Relaxed structures: Cmcm CaSO4(010) on C2/c BiVO4(010)

1 cell of CaSO4(010) on 2 of BiVO4(010), with [100] along [100]; the film is strained by +4.1% and +3.8% in the plane and −1.8% along its normal. The learned potential PET-MAD placed the film on the substrate, for up to three pairs of terminations. DFT then relaxed up to 6 Å on each side of the interface, with the rest of the substrate held and the rest of the film rigid, and the same atoms of each slab alone.

The interface (16 Bi, 12 Ca, 112 O, 12 S and 16 V atoms), relaxed in r2SCAN+rVV10:
168
Lattice="-5.1087 5.1177 0 -5.112 -5.1177 0 0 0 56" pbc="T T F"
O -4.595 -1.139 7.33
O -8.204 1.145 7.325
O -3.094 1.145 7.325
O -4.593 3.979 7.33
Bi -6.381 -2.555 8.3
V -8.945 0.001 8.267
V -3.835 0.001 8.267
Bi -6.38 2.562 8.3
O -5.147 -4.286 9.173
O -7.616 -0.827 9.153
O -2.506 -0.827 9.153
O -5.145 0.831 9.173
O -5.132 -1.796 10.105
O -7.636 1.801 10.112
O -2.525 1.801 10.112
O -5.131 3.321 10.105
V -3.833 -2.56 11.008
Bi -6.386 -0.001 11.01
Bi -1.275 -0.001 11.01
V -3.831 2.557 11.008
O -8.263 -1.323 11.948
O -3.153 -1.323 11.948
O -4.519 -3.791 11.954
O -4.517 1.327 11.954
O -5.676 -1.288 13.056
O -7.1 1.288 13.056
O -1.99 1.288 13.056
O -5.674 3.829 13.056
V -6.389 -2.559 13.977
Bi -8.943 0 13.972
Bi -3.833 0 13.972
V -6.387 2.559 13.977
O -5.112 -3.282 14.893
O -7.666 -1.835 14.893
O -2.555 -1.835 14.893
O -5.11 1.835 14.893
O -5.111 -0.724 15.932
O -7.665 0.723 15.932
O -2.555 0.723 15.932
O -5.109 4.394 15.932
V -6.388 0 16.848
V -1.278 0 16.848
Bi -3.834 -2.559 16.853
Bi -3.832 2.559 16.853
O -5.676 -3.847 17.77
O -7.101 -1.271 17.77
O -1.991 -1.271 17.77
O -5.675 1.271 17.77
O -4.546 -1.271 18.838
O -8.23 1.271 18.838
O -3.12 1.271 18.838
O -4.544 3.847 18.838
Bi -6.389 -2.559 19.755
V -8.943 0 19.76
V -3.833 0 19.76
Bi -6.387 2.559 19.755
O -5.112 -4.394 20.676
O -7.666 -0.724 20.676
O -2.556 -0.723 20.676
O -5.11 0.723 20.676
O -5.111 -1.835 21.714
O -7.665 1.835 21.714
O -2.555 1.835 21.714
O -5.109 3.282 21.714
V -3.834 -2.559 22.63
Bi -6.388 0 22.635
Bi -1.278 0 22.635
V -3.832 2.559 22.63
O -4.547 -3.829 23.552
O -8.231 -1.288 23.552
O -3.12 -1.288 23.552
O -4.545 1.288 23.552
O -7.069 1.318 24.649
O -1.985 1.338 24.632
O -5.697 -1.306 24.654
O -5.695 3.792 24.68
V -6.387 -2.558 25.58
Bi -8.949 0.01 25.586
Bi -3.808 -0.001 25.579
V -6.379 2.543 25.609
O -5.119 -3.341 26.442
O -7.672 -1.804 26.54
O -2.551 -1.771 26.489
O -5.061 1.842 26.533
O -7.608 0.865 27.345
O -5.015 -0.831 27.409
O -2.573 0.812 27.496
O -4.98 4.383 27.586
V -6.342 0.006 28.227
Bi -3.76 2.6 28.347
Bi -3.759 -2.554 28.365
V -1.317 -0.054 28.416
O -2.091 -1.327 29.218
O -7.127 -1.088 29.23
O -5.634 1.072 29.28
O -5.899 -4.147 29.575
O -4.637 -1.668 30.658
O -8.177 1.606 30.685
Ca -6.401 -0.012 31.393
S -3.841 -2.567 31.527
O -8.142 -1.688 31.68
O -4.685 1.672 31.733
O -4.731 -3.337 32.431
O -2.934 -1.756 32.379
S -3.848 2.565 32.543
Ca -1.278 0.038 32.714
O -2.963 1.749 33.444
O -4.705 3.412 33.441
O -5.539 -0.834 33.63
O -7.252 0.846 33.628
Ca -3.829 -2.541 34.519
S -6.394 0.009 34.498
O -5.555 -4.258 34.794
O -2.121 -0.823 34.782
O -7.228 -0.835 35.393
O -5.557 0.859 35.386
Ca -3.837 2.574 35.636
S -1.283 0.015 35.679
O -2.141 0.859 36.542
O -5.538 4.281 36.538
O -4.697 -1.699 36.681
O -8.094 1.722 36.683
S -3.842 -2.547 37.546
Ca -6.394 0.012 37.53
O -8.094 -1.721 37.829
O -4.694 1.741 37.831
O -4.695 -3.379 38.426
O -2.986 -1.719 38.424
Ca -1.284 0.011 38.726
S -3.84 2.57 38.71
O -2.983 1.722 39.573
O -4.695 3.418 39.577
O -5.539 -0.837 39.718
O -7.252 0.859 39.716
Ca -3.84 -2.547 40.565
S -6.396 0.012 40.581
O -5.54 -4.28 40.865
O -2.14 -0.818 40.866
O -7.249 -0.82 41.462
O -5.541 0.84 41.459
S -1.286 0.011 41.745
Ca -3.839 2.57 41.761
O -2.141 0.859 42.612
O -5.538 4.281 42.609
O -4.697 -1.699 42.751
O -8.094 1.722 42.753
S -3.842 -2.547 43.608
Ca -6.396 0.012 43.676
O -8.108 -1.707 43.901
O -4.682 1.725 43.899
O -4.681 -3.392 44.496
O -3.004 -1.703 44.496
Ca -1.285 0.01 44.842
S -3.839 2.567 44.783
O -2.993 1.721 45.656
O -4.685 3.411 45.658
O -5.547 -0.841 45.936
O -7.242 0.861 45.935
Ca -3.84 -2.548 46.536
S -6.395 0.01 46.841
O -5.54 -4.26 46.947
O -2.138 -0.843 46.946
O -7.259 -0.849 47.669
O -5.534 0.87 47.67
Ca -3.837 2.568 47.8
S -1.284 0.009 47.857
O -2.158 0.887 48.645
O -5.523 4.25 48.649

The strained slab of Cmcm CaSO4(010) alone (12 Ca, 48 O and 12 S atoms), relaxed in r2SCAN+rVV10:
72
Lattice="-5.1087 5.1177 0 -5.112 -5.1177 0 0 0 32" pbc="T T F"
O -4.713 -1.671 7.001
O -8.078 1.692 6.997
S -3.839 -2.549 7.789
Ca -6.391 0.011 7.846
O -8.089 -1.687 7.976
O -4.701 1.711 7.976
O -4.693 -3.401 8.7
O -2.983 -1.699 8.699
S -3.838 2.571 8.805
Ca -1.283 0.012 9.11
O -2.99 1.72 9.709
O -4.685 3.422 9.711
O -5.547 -0.836 9.989
O -7.238 0.855 9.987
Ca -3.84 -2.548 10.805
S -6.393 0.01 10.863
O -2.125 -0.832 11.149
O -5.559 -4.26 11.15
O -7.236 -0.832 11.745
O -5.55 0.853 11.745
S -1.285 0.012 12.039
Ca -3.837 2.573 11.971
O -2.14 0.859 12.896
O -5.537 4.28 12.893
O -4.697 -1.699 13.036
O -8.093 1.722 13.037
S -3.841 -2.547 13.901
Ca -6.393 0.012 13.885
O -8.093 -1.721 14.184
O -4.693 1.741 14.185
O -4.694 -3.379 14.781
O -2.986 -1.719 14.778
Ca -1.284 0.011 15.08
S -3.84 2.57 15.064
O -2.983 1.722 15.928
O -4.694 3.418 15.931
O -5.539 -0.837 16.072
O -7.251 0.859 16.071
Ca -3.839 -2.547 16.92
S -6.395 0.012 16.936
O -5.539 -4.28 17.219
O -2.139 -0.818 17.22
O -7.248 -0.82 17.816
O -5.54 0.84 17.813
S -1.285 0.011 18.099
Ca -3.838 2.57 18.115
O -2.14 0.859 18.966
O -5.537 4.28 18.963
O -4.697 -1.699 19.106
O -8.093 1.722 19.107
S -3.841 -2.548 19.962
Ca -6.395 0.012 20.03
O -8.108 -1.707 20.255
O -4.681 1.725 20.254
O -4.68 -3.392 20.851
O -3.003 -1.703 20.851
S -3.838 2.567 21.137
Ca -1.284 0.01 21.196
O -2.992 1.721 22.01
O -4.684 3.411 22.013
O -5.547 -0.841 22.291
O -7.242 0.861 22.29
Ca -3.84 -2.548 22.891
S -6.395 0.01 23.196
O -5.54 -4.26 23.301
O -2.138 -0.843 23.3
O -7.258 -0.849 24.024
O -5.533 0.87 24.025
S -1.284 0.008 24.211
Ca -3.836 2.568 24.155
O -2.157 0.887 24.999
O -5.522 4.25 25.003

The interface (16 Bi, 12 Ca, 112 O, 12 S and 16 V atoms), relaxed in r2SCAN+rVV10:
168
Lattice="-5.1087 5.1177 0 -5.112 -5.1177 0 0 0 56" pbc="T T F"
O -7.814 1.825 7.323
O -2.704 1.825 7.323
O -4.989 -1.79 7.352
O -4.987 3.327 7.352
V -3.837 -2.558 8.278
Bi -6.379 -0.02 8.309
Bi -1.269 -0.02 8.309
V -3.836 2.559 8.278
O -4.661 -3.889 9.164
O -8.112 -1.245 9.175
O -3.001 -1.245 9.175
O -4.659 1.229 9.164
O -5.63 -1.258 10.121
O -7.146 1.259 10.12
O -2.035 1.259 10.12
O -5.629 3.86 10.121
V -6.392 -2.56 11.02
Bi -8.941 0.001 11.024
Bi -3.83 0.001 11.024
V -6.391 2.558 11.02
O -5.154 -3.247 11.96
O -7.625 -1.872 11.965
O -2.515 -1.872 11.965
O -5.153 1.871 11.96
O -5.111 -0.724 13.052
O -7.665 0.723 13.052
O -2.555 0.723 13.052
O -5.109 4.394 13.052
Bi -3.834 -2.559 13.973
V -6.388 0 13.968
V -1.278 0 13.968
Bi -3.832 2.559 13.973
O -5.676 -3.847 14.89
O -7.101 -1.271 14.89
O -1.991 -1.271 14.89
O -5.675 1.271 14.89
O -4.546 -1.271 15.958
O -8.23 1.271 15.958
O -3.12 1.271 15.958
O -4.544 3.847 15.958
Bi -6.389 -2.559 16.875
V -8.943 0 16.88
V -3.833 0 16.88
Bi -6.387 2.559 16.875
O -5.112 -4.394 17.796
O -7.666 -0.724 17.796
O -2.556 -0.723 17.796
O -5.11 0.723 17.796
O -5.111 -1.835 18.834
O -7.665 1.835 18.834
O -2.555 1.835 18.834
O -5.109 3.282 18.834
V -3.834 -2.559 19.75
Bi -6.388 0 19.755
Bi -1.278 0 19.755
V -3.832 2.559 19.75
O -4.547 -3.829 20.672
O -8.231 -1.288 20.672
O -3.12 -1.288 20.672
O -4.545 1.288 20.672
O -5.676 -1.288 21.74
O -7.1 1.288 21.74
O -1.99 1.288 21.74
O -5.674 3.829 21.74
V -6.389 -2.559 22.662
Bi -8.943 0 22.657
Bi -3.833 0 22.657
V -6.387 2.559 22.662
O -5.112 -3.282 23.578
O -7.666 -1.835 23.578
O -2.555 -1.835 23.578
O -5.11 1.835 23.578
O -5.167 -0.712 24.636
O -7.642 0.698 24.66
O -2.511 0.696 24.684
O -5.143 4.431 24.655
Bi -3.83 -2.536 25.592
V -6.388 0.001 25.587
V -1.261 0.008 25.615
Bi -3.839 2.552 25.599
O -5.676 -3.795 26.541
O -7.135 -1.285 26.547
O -2.059 -1.269 26.498
O -5.606 1.264 26.451
O -8.11 1.375 27.42
O -4.691 3.896 27.361
O -4.642 -1.298 27.515
O -3.097 1.409 27.6
V -8.942 0.047 28.239
Bi -6.428 -2.484 28.365
V -3.776 -0.038 28.429
Bi -6.388 2.637 28.386
O -2.499 -0.812 29.23
O -7.843 -0.738 29.239
O -4.897 -4.362 29.292
O -4.797 0.493 29.589
O -7.272 1.758 30.668
O -5.426 3.325 30.692
Ca -8.921 -0.012 31.41
S -6.371 2.554 31.538
O -5.495 -3.414 31.744
O -7.249 -1.757 31.686
O -2.072 -1.656 32.388
O -5.601 1.664 32.44
S -6.386 -2.575 32.553
Ca -3.863 0.001 32.731
O -5.571 -1.688 33.453
O -2.122 1.687 33.45
O -8.1 0.851 33.64
O -4.665 4.253 33.637
S -8.943 -0.005 34.508
Ca -6.397 2.566 34.534
O -3.009 -0.847 34.795
O -4.678 0.844 34.805
O -4.685 -4.286 35.394
O -8.097 -0.837 35.403
Ca -6.395 -2.563 35.652
S -3.84 -0.002 35.692
O -4.693 -0.852 36.554
O -2.98 0.844 36.55
O -7.248 1.707 36.693
O -5.535 3.403 36.695
Ca -8.946 -0.005 37.542
S -6.392 2.554 37.558
O -5.536 -3.389 37.841
O -7.247 -1.734 37.843
O -2.136 -1.732 38.438
O -5.537 1.726 38.436
S -6.394 -2.563 38.722
Ca -3.836 -0.004 38.737
O -5.536 -1.714 39.585
O -2.137 1.707 39.589
O -8.091 0.844 39.73
O -4.692 4.265 39.728
S -8.948 -0.005 40.593
Ca -6.39 2.554 40.577
O -2.98 -0.83 40.876
O -4.691 0.825 40.878
O -4.692 -4.29 41.473
O -8.093 -0.833 41.471
Ca -6.392 -2.562 41.773
S -3.838 -0.004 41.757
O -4.693 -0.852 42.624
O -2.98 0.844 42.62
O -7.248 1.707 42.763
O -5.535 3.403 42.765
S -6.392 2.555 43.62
Ca -8.948 -0.005 43.688
O -5.55 -3.403 43.912
O -7.235 -1.718 43.911
O -2.122 -1.718 44.508
O -5.554 1.71 44.508
S -6.392 -2.56 44.794
Ca -3.837 -0.003 44.853
O -5.545 -1.714 45.667
O -2.127 1.714 45.67
O -8.099 0.848 45.948
O -4.682 4.264 45.947
Ca -6.391 2.555 46.548
S -8.947 -0.003 46.853
O -2.981 -0.851 46.959
O -4.689 0.85 46.958
O -4.701 -4.261 47.681
O -8.086 -0.863 47.682
Ca -6.39 -2.561 47.812
S -3.836 -0.001 47.869
O -4.71 -0.88 48.657
O -2.965 0.875 48.661
